Relaxed structures: amorphous Hf38Zr29La21Mg12 oxide

A learned potential made each cell by melting and quenching, and DFT then relaxed it at 0 K.

A cell of the glass, with its volume free (Hf14La8Mg4O64Zr10), relaxed in r2SCAN+rVV10:
100
Lattice="10.9386 0 0 0 10.9386 0 0 0 10.9386" pbc="T T T"
O 7.683 3.72 0.08
O 2.264 5.99 0.094
O 4.958 3.44 0.293
O 9.802 1.293 0.507
O 4.503 8.574 0.568
O 4.957 6.12 0.85
Zr 6.449 7.691 0.824
O 6.81 0.829 1.007
O 1.39 8.237 1.046
O 1.046 3.205 1.119
O 3.419 0.596 1.548
Zr 6.333 4.51 1.504
Hf 0.634 5.15 1.451
O 9.195 9.511 1.515
Zr 1.933 10.222 1.457
Hf 3.286 7.234 1.624
La 3.278 2.812 1.943
O 7.363 6.163 2.086
O 10.377 6.687 2.155
La 8.812 1.106 2.573
O 2.238 5.534 2.587
O 6.426 8.602 2.61
O 3.152 9.087 2.73
O 7.383 3.231 2.775
La 5.24 10.625 2.79
O 10.427 4.244 2.946
Hf 10.258 8.626 2.921
O 0.583 10.505 2.854
O 4.919 4.294 2.977
Zr 8.967 5.633 3.347
O 4.013 6.959 3.575
O 4.541 1.786 3.87
O 8.904 7.546 4.016
O 10.368 1.758 4.116
O 2.226 3.237 4.053
O 7.044 0.567 4.222
Zr 6.105 3.065 4.369
O 0.913 8.212 4.393
O 9.565 10.045 4.374
Zr 3.154 5.196 4.519
La 6.322 7.267 4.522
O 7.267 5.111 4.611
Hf 2.903 8.521 4.706
Zr 0.167 3.525 4.839
O 2.545 10.886 4.918
Hf 0.416 0.145 4.98
O 4.879 9.286 5.074
O 9.736 5.348 5.23
Hf 3.101 1.956 5.459
O 4.539 4.022 5.473
O 1.443 5.014 5.67
Hf 7.964 10.413 5.661
O 3.446 6.767 5.923
O 1.102 1.837 5.956
O 7.157 2.928 6.104
La 10.384 7.55 6.244
O 8.111 8.441 6.297
Hf 8.161 4.73 6.518
O 9.046 0.773 6.56
O 4.664 1.252 6.623
O 10.103 3.465 6.691
O 2.679 8.992 6.715
O 0.206 9.898 6.674
Hf 4.466 10.182 6.847
O 6.465 5.842 7.006
O 6.495 10.476 7.111
O 2.995 3.103 7.225
Mg 6.469 1.585 7.42
Mg 4.996 4.486 7.365
O 9.084 6.09 7.944
Hf 3.164 7.37 7.889
Hf 9.376 2.11 8.002
La 1.24 4.342 7.994
O 2.884 0.19 8.058
O 1.186 6.701 8.136
O 8.078 3.74 8.344
La 7.101 7.689 8.251
O 4.804 8.642 8.257
Zr 1.144 10.172 8.436
O 5.459 2.949 8.589
O 3.856 5.593 8.56
Hf 3.707 1.915 8.711
O 10.759 0.843 8.797
O 7.786 1.243 9.05
O 10.52 8.851 9.333
O 10.409 3.353 9.432
O 2.306 8.624 9.369
O 4.988 0.671 9.749
O 2.335 2.847 9.806
Hf 8.794 4.97 9.755
Mg 4.962 9.698 9.995
Zr 0.779 7.431 10.106
O 7.454 6.397 10.281
O 6.869 9.061 10.295
Zr 6.46 2.044 10.41
Mg 3.927 5.02 10.395
La 8.918 10.356 10.363
O 1.347 0.067 10.608
Hf 0.492 1.964 10.551
O 10.56 5.735 10.596

A cell of the glass, with its volume free (Hf14La8Mg4O66Zr11), relaxed in r2SCAN+rVV10:
103
Lattice="11.0977 0 0 0 11.0977 0 0 0 11.0977" pbc="T T T"
O 1.219 6.761 0.166
O 1.481 9.899 0.174
Zr 9.193 5.285 0.28
O 9.674 7.389 0.328
Zr 4.47 0.745 0.403
Hf 6.43 7.08 0.408
O 6.917 8.929 0.816
O 8.095 3.786 0.872
Hf 4.149 3.809 1.091
Mg 0.348 1.941 1.218
Hf 1.095 4.887 1.182
O 3.171 2.064 1.315
Zr 7.89 1.911 1.535
O 3.073 7.894 1.628
O 8.354 10.823 1.592
O 8.01 6.372 1.792
O 3.071 5.391 1.882
O 3.667 10.738 1.922
O 5.979 1.038 1.989
O 10.491 5.521 2.006
Hf 2.05 9.54 2.03
O 5.588 6.738 2.138
O 0.013 8.854 2.127
O 0.92 0.351 2.268
O 9.787 1.677 2.287
O 1.149 3.325 2.507
O 5.493 3.753 2.513
Zr 9.67 7.353 2.53
Zr 10.057 10.649 2.701
La 6.462 9.835 2.945
Zr 2.536 1.181 3.338
Hf 3.953 6.828 3.264
O 7.598 2.748 3.494
O 8.791 9.024 3.472
La 7.047 5.169 3.624
Hf 5.6 2.124 3.876
O 3.507 2.912 3.876
O 4.471 8.722 3.889
O 2.019 10.154 4.207
O 9.663 6.656 4.428
O 4.221 0.609 4.533
Hf 1.886 4.054 4.527
O 2.576 5.91 4.458
O 10.227 0.075 4.603
O 6.825 0.46 4.577
La 9.699 2.485 4.584
O 5.293 6.171 4.697
O 1.336 1.69 4.971
O 11.064 4.275 5.007
Mg 9.418 8.381 5.344
Zr 3.797 9.782 5.441
O 5.667 3.332 5.513
O 8.345 4.46 5.627
Zr 0.728 10.912 5.912
Hf 10.051 5.519 6.312
O 0.173 8.921 6.267
O 2.59 3.977 6.397
O 8.482 9.711 6.357
Zr 7.165 0.113 6.55
O 8.45 1.879 6.551
La 4.172 5.729 6.63
O 3.281 8.135 6.623
O 5.414 10.033 6.702
O 2.586 10.865 6.814
Hf 7.138 3.428 6.867
La 3.649 1.994 6.987
O 0.801 6.069 6.98
O 9.068 7.203 7.053
O 5.948 1.561 7.509
Hf 1.448 7.856 7.567
O 6.467 5.366 7.715
O 10.905 11.094 7.812
O 10.104 4.164 7.857
Zr 9.422 9.298 8.118
O 1.65 2.025 8.312
O 4.397 3.939 8.372
Mg 7.714 6.777 8.378
O 8.067 11.078 8.548
La 1.37 4.332 8.649
O 10.873 7.915 8.842
La 4.368 9.484 8.82
La 9.656 1.956 8.903
O 7.446 3.168 8.912
O 2.727 6.583 8.882
O 1.977 9.297 8.927
O 7.762 8.582 9.2
Zr 1.414 0.238 9.356
Mg 6.586 1.413 9.381
Hf 5.932 4.349 9.524
O 3.423 0.408 9.77
O 7.504 5.86 10.158
O 9.884 9.938 10.203
O 5.886 10.863 10.297
O 4.815 7.825 10.405
O 0.216 1.313 10.509
Hf 7.891 10.224 10.631
O 8.094 1.26 10.703
Hf 0.124 8.445 10.723
O 5.318 2.646 10.766
O 2.548 4.473 10.785
O 10.873 4.174 10.866
Hf 3.225 6.583 10.868
O 5.013 5.373 11.034

A cell of the glass, with its volume free (Hf14La8Mg5O65Zr10), relaxed in r2SCAN+rVV10:
102
Lattice="11.0185 0 0 0 11.0185 0 0 0 11.0185" pbc="T T T"
O 8.779 6.54 0.013
O 1.93 2.209 0.345
O 0.023 4.403 0.302
O 9.631 10.184 0.274
Zr 0.07 2.423 0.353
Hf 6.285 3.079 0.448
O 4.325 3.608 0.52
La 7.734 8.929 0.5
O 5.18 9.694 0.513
La 2.599 8.133 0.706
O 3.876 6.119 1.117
O 1.13 9.94 1.051
O 8.151 3.463 1.209
O 0.564 6.966 1.235
Hf 7.865 5.433 1.611
O 10.013 1.343 1.748
O 6.907 7.256 1.932
O 5.96 1.852 2.147
La 2.751 4.03 2.163
Mg 8.075 1.516 2.284
Zr 10.676 10.429 2.265
O 7.361 10.549 2.252
Zr 5.227 10.83 2.341
O 6.134 4.741 2.573
O 3.933 8.332 2.562
O 9.752 8.641 2.712
Hf 5.102 6.679 2.785
O 3.35 0.246 2.967
O 1.219 2.413 3.012
O 9.306 5.549 2.986
Zr 10.82 6.861 3.072
O 1.025 5.194 3.454
O 8.175 2.561 3.989
O 3.864 2.815 3.955
Zr 5.933 3.12 4.004
O 3.752 5.738 4.041
O 0.956 10.36 3.999
La 10.486 3.446 4.14
La 7.706 9.035 4.136
O 5.406 10.016 4.128
Zr 2.378 1.396 4.302
O 9.393 0.039 4.432
O 6.043 7.392 4.401
O 1.082 7.489 4.497
La 3.007 9.087 4.53
O 6.212 1.468 5.043
Hf 2.09 5.832 5.196
O 0.687 1.356 5.646
O 6.285 4.278 5.638
Hf 8.166 1.247 5.691
O 1.437 3.971 5.753
Hf 10.905 10.339 5.802
Mg 5.35 0 5.911
O 3.281 0.056 5.867
O 9.94 5.773 5.89
O 9.464 8.727 5.942
O 7.283 10.351 6.099
O 3.309 7.447 6.235
O 9.569 2.743 6.318
La 5.371 6.471 6.301
O 3.859 4.501 6.902
O 0.882 8.779 6.861
O 9.593 0.276 7.138
Hf 10.499 7.389 7.097
Hf 9.451 4.485 7.302
O 1.321 6.128 7.269
O 7.488 7.296 7.341
O 4.717 1.685 7.374
O 7.233 1.891 7.512
Zr 5.71 3.53 7.466
Hf 0.037 1.763 7.605
Hf 2.067 4.221 7.745
Zr 7.953 9.256 7.673
O 1.069 0.034 7.757
O 5.271 10.159 7.834
Hf 3.118 0.372 7.896
Mg 2.347 7.75 8.033
O 7.687 4.41 8.156
O 2.166 2.201 8.268
O 0.028 3.738 8.282
O 5.582 5.583 8.539
O 9.672 6.059 8.65
O 9.635 8.636 8.608
Hf 6.104 0.982 8.914
O 2.83 9.555 8.974
Hf 7.482 6.202 9.172
O 7.522 10.487 9.249
O 5.505 2.99 9.477
O 2.825 4.567 9.595
O 6.585 8.028 9.616
Zr 4.821 9.216 9.596
O 4.206 0.614 9.721
O 10.47 1.411 9.68
O 3.882 7.365 9.714
O 0.992 7.497 9.656
La 0.354 9.853 9.651
Mg 3.384 2.5 10.106
Mg 8.787 0.608 10.243
Hf 4.468 5.432 10.283
Zr 10.755 6.178 10.503
O 7.131 1.442 10.702
O 6.535 5.173 10.877

A cell of the glass, with its volume free (Hf13La6Mg5O62Zr11), relaxed in r2SCAN+rVV10:
97
Lattice="10.8204 0 0 0 10.8204 0 0 0 10.8204" pbc="T T T"
Zr 6.965 3.449 0.188
O 2.889 1.057 0.292
La 4.719 8.774 0.301
O 3.36 6.688 0.435
O 6.111 6.782 0.478
O 0.849 5.916 0.557
La 9.238 8.946 0.612
O 8.209 1.86 0.697
O 5.51 1.965 0.734
Hf 1.147 3.808 0.774
Hf 1.272 0.062 1.034
O 2.051 9.014 0.999
Mg 4.743 5.396 1.051
O 0.444 1.971 1.224
O 7.066 9.865 1.154
O 9.022 6.528 1.426
O 2.969 3.509 1.748
Hf 3.946 1.542 1.919
Zr 2.069 7.245 1.946
O 6.633 4.366 2
O 10.411 10.387 2.146
Mg 7.152 6.427 2.209
O 10.543 4.207 2.322
O 4.683 10.475 2.254
O 0.127 7.805 2.813
O 2.352 0.594 2.924
O 4.391 5.7 2.942
La 9.66 2.053 3.045
O 7.209 1.445 3.25
Hf 10.187 5.927 3.217
O 3.497 8.106 3.207
Zr 6.629 10.335 3.166
O 6.34 7.957 3.431
O 1.604 5.772 3.512
Zr 3.167 4.2 3.647
O 4.526 2.614 3.728
Hf 6.555 3.285 3.806
O 8.4 9.58 3.87
O 8.351 6.4 4.019
O 8.452 3.788 4.124
Hf 10.525 9.635 4.076
Zr 3.422 10.015 4.078
Hf 4.79 7.13 4.523
O 10.674 0.747 4.587
O 5.354 10.53 4.695
O 1.531 9.357 4.812
O 1.774 3.404 4.881
O 6.163 5.104 4.983
Hf 7.922 7.989 5.112
Mg 1.479 1.461 5.435
O 3.636 5.537 5.37
O 10.37 5.494 5.385
Hf 1.536 5.558 5.708
O 9.854 8.475 5.675
O 3.066 0.34 5.828
O 6.486 2.642 5.822
O 3.797 8.56 5.775
Mg 4.876 1.285 5.931
Zr 8.205 4.876 5.912
O 6.15 7.913 6.049
Zr 4.998 4.493 6.7
O 8.623 0.159 6.834
O 9.001 3.295 6.79
O 8.391 6.753 6.795
O 1.433 7.226 6.845
Zr 1.987 9.471 6.87
O 4.204 2.753 7.154
O 5.907 0.294 7.319
O 0.86 0.757 7.326
O 2.011 4.564 7.288
Hf 7.646 1.777 7.368
Zr 5.213 9.225 7.414
Hf 10.201 7.334 7.502
O 6.787 4.812 7.582
La 0.247 3.255 8.035
O 4.483 5.844 8.135
O 0.291 9.058 8.054
O 3.348 9.209 8.285
Hf 10.002 10.746 8.255
O 10.717 5.627 8.499
O 9.345 1.77 8.766
O 5.914 8.068 8.924
La 2.364 6.044 9.088
O 6.718 2.149 9.208
Zr 6.239 6.085 9.236
La 4.144 2.083 9.351
O 9.427 7.532 9.504
O 8.356 10.204 9.587
O 2.159 3.72 9.84
O 5.184 10.634 9.89
O 7.886 4.988 10.045
O 5.268 4.38 10.237
O 10.323 3.726 10.334
O 0.017 10.8 10.282
Zr 9.735 5.733 10.414
Hf 6.951 0.442 10.457
Mg 9.895 1.788 10.614

A cell of the glass, with its volume free (Hf14La8Mg4O64Zr10), relaxed in r2SCAN+rVV10:
100
Lattice="10.9714 0 0 0 10.9714 0 0 0 10.9714" pbc="T T T"
O 3.439 1.803 0.206
La 4.32 6.032 0.435
O 1.673 6.952 0.45
Mg 2.256 8.865 0.53
O 5.714 10.701 0.464
O 6.09 2.427 0.953
O 9.914 6.794 1.062
O 1.089 10.513 1.103
Zr 1.924 2.951 1.236
O 0.153 4.351 1.21
O 4.132 8.554 1.291
Hf 6.353 8.827 1.32
O 6.461 6.88 1.442
Hf 4.688 1.086 1.571
O 8.374 9.07 1.612
Mg 10 10.36 1.595
O 9.118 1.245 1.692
O 8.084 4.414 1.895
Hf 1.017 6.112 2.138
Mg 8.233 6.348 2.236
Hf 9.668 3.193 2.259
O 4.803 4.583 2.39
O 0.467 2.044 2.643
O 2.938 1.932 2.695
Zr 6.46 3.437 2.658
O 2.977 6.654 2.745
O 2.046 4.415 2.946
Zr 1.682 0.116 2.984
O 3.827 10.66 2.95
O 5.914 1.41 3.27
Zr 3.835 8.499 3.32
O 5.999 9.246 3.323
O 10.652 10.274 3.433
O 0.084 7.041 3.586
O 1.9 9.107 3.602
O 8.257 2.752 3.785
O 10.502 4.176 3.897
Hf 3.863 5.244 4.104
La 8.787 0.521 4.235
O 8.039 6.349 4.205
Hf 1.383 2.967 4.313
O 4.74 7.081 4.595
Hf 5.348 10.966 4.598
O 5.879 4.066 4.691
Hf 0.096 8.687 4.755
O 1.459 1.024 4.873
Mg 0.293 5.659 5.007
O 3.178 3.55 5.205
O 2.221 6.057 5.326
La 7.075 8.059 5.336
O 4.134 9.458 5.333
La 8.255 4.432 5.42
O 9.42 9.543 5.607
O 7.045 10.6 5.551
O 4.666 1.333 5.925
O 0.691 3.76 6.084
O 10.409 6.967 6.123
O 1.458 8.833 6.201
O 9.534 1.462 6.333
Hf 5.065 3.277 6.397
O 4.353 5.414 6.519
Zr 3.745 7.535 6.491
La 2.655 0.099 6.67
Zr 2.379 4.744 7.012
O 7.503 6.029 7.197
O 5.596 7.97 7.244
O 6.841 3.317 7.328
Zr 8.908 10.576 7.49
Zr 10.588 2.574 7.695
Hf 9.316 6.821 7.73
O 8.289 8.499 7.806
O 3.274 9.033 7.833
O 3.706 3.413 7.914
O 9.567 4.48 7.856
O 2.148 6.565 7.959
O 10.827 9.953 8.082
O 1.243 1.32 8.166
Hf 1.286 8.456 8.217
O 1.203 3.835 8.544
O 7.273 0.001 8.584
O 3.775 0.812 8.663
O 9.724 1.151 8.925
Hf 7.636 4.379 8.888
Hf 6.446 7.128 8.911
La 5.109 10.011 9.09
O 10.667 7.453 9.192
Zr 2.7 2.387 9.344
O 5.968 5.273 9.564
O 8.41 6.305 9.614
O 4.757 7.67 9.795
O 1.794 9.61 9.781
Hf 0.392 0.117 9.875
La 0.36 5.303 10.067
O 8.455 3.252 10.2
O 7.141 8.562 10.289
La 7.843 1.119 10.635
O 9.801 10.03 10.629
O 0.926 1.969 10.652
Zr 9.099 8.078 10.745
O 2.6 4.27 10.796

A cell of the glass, with its volume free (Hf14La8Mg4O66Zr11), relaxed in r2SCAN+rVV10:
103
Lattice="11.0226 0 0 0 11.0226 0 0 0 11.0226" pbc="T T T"
O 4.802 3.153 0.034
O 7.95 3.398 0.037
O 3.143 0.722 0.179
O 6.161 5.835 0.246
O 5.533 0.706 0.511
O 0.612 0.092 0.729
O 6.118 9.162 0.671
O 8.427 0.795 0.935
O 2.404 3.23 0.963
Hf 4.3 10.057 1.094
O 0.202 5.432 1.226
O 10.676 8.102 1.199
O 2.307 9.19 1.211
Mg 0.773 2.152 1.302
Zr 1.529 7.071 1.33
Hf 7.693 6.358 1.515
Hf 4.027 2.132 1.715
Zr 7.896 2.489 1.919
O 8.194 8.334 1.889
O 10.095 2.82 2.212
O 8.075 4.544 2.402
O 2.854 6.104 2.471
O 3.532 0.243 2.649
O 5.896 2.493 2.579
O 4.507 8.824 2.727
Hf 1.346 10.283 2.676
Zr 10.236 4.787 2.919
O 6.272 6.723 2.954
Hf 6.675 8.86 3.083
O 10.424 10.413 3.135
O 1.211 1.285 3.217
O 9.152 6.483 3.249
Mg 4.345 7.017 3.226
O 0.934 8.154 3.235
Hf 9.8 8.494 3.251
O 3.45 2.929 3.532
O 6.012 10.714 3.684
O 7.984 1.766 3.859
O 0.467 5.715 4.322
O 8.173 9.094 4.367
La 10.151 1.402 4.466
Hf 4.24 9.916 4.522
Zr 6.066 1.612 4.578
La 2.686 4.847 4.624
O 2.209 9.909 4.567
O 9.409 3.933 4.742
Hf 2.406 1.676 4.849
La 7.368 5.286 4.796
O 3.274 7.303 4.931
O 5.774 8.301 4.946
O 4.192 0.808 5.262
O 0.927 3.19 5.29
Zr 1.261 7.8 5.28
O 10.484 8.67 5.383
O 6.301 3.301 5.879
O 4.855 5.439 6.024
Hf 10.579 4.841 6.132
O 6.802 0.737 6.228
O 1.335 0.654 6.318
O 3.223 3.08 6.312
O 8.932 5.982 6.302
O 9.466 0.266 6.523
Hf 4.68 7.424 6.534
O 4.294 9.475 6.525
La 7.249 9.625 6.569
O 1.187 6.103 6.667
Mg 2.636 10.308 7.028
O 1.373 8.768 7.177
Zr 10.541 9.776 7.21
Zr 4.764 3.794 7.315
La 8.04 2.249 7.489
O 10.242 3.518 7.632
O 6.353 7.519 7.743
La 1.252 2.252 8.047
Mg 8.33 6.657 8.026
O 9.097 8.668 8.023
O 3.431 7.227 8.075
O 5.924 2.61 8.642
O 2.835 0.237 8.715
O 7.753 4.789 8.693
Hf 1.54 6.726 8.663
O 3.348 2.822 8.914
O 10.481 6.531 8.889
O 0.18 10.773 9.049
O 1.479 4.691 9.136
O 4.726 5.036 9.054
O 5.943 10.811 9.05
O 8.42 0.975 9.321
Zr 4.504 1.172 9.598
La 5.008 7.44 9.872
La 9.965 4.471 10.006
O 1.034 8.309 9.968
Hf 6.42 4.187 10.075
Zr 9.969 8.055 10.349
O 3.775 9.341 10.285
Hf 1.884 10.223 10.283
O 10.991 2.341 10.366
Zr 3.078 4.315 10.394
Hf 9.978 0.604 10.524
O 8.95 9.733 10.538
O 2.737 6.384 10.657
Zr 7.136 10.711 10.653
O 8.717 6.543 10.787
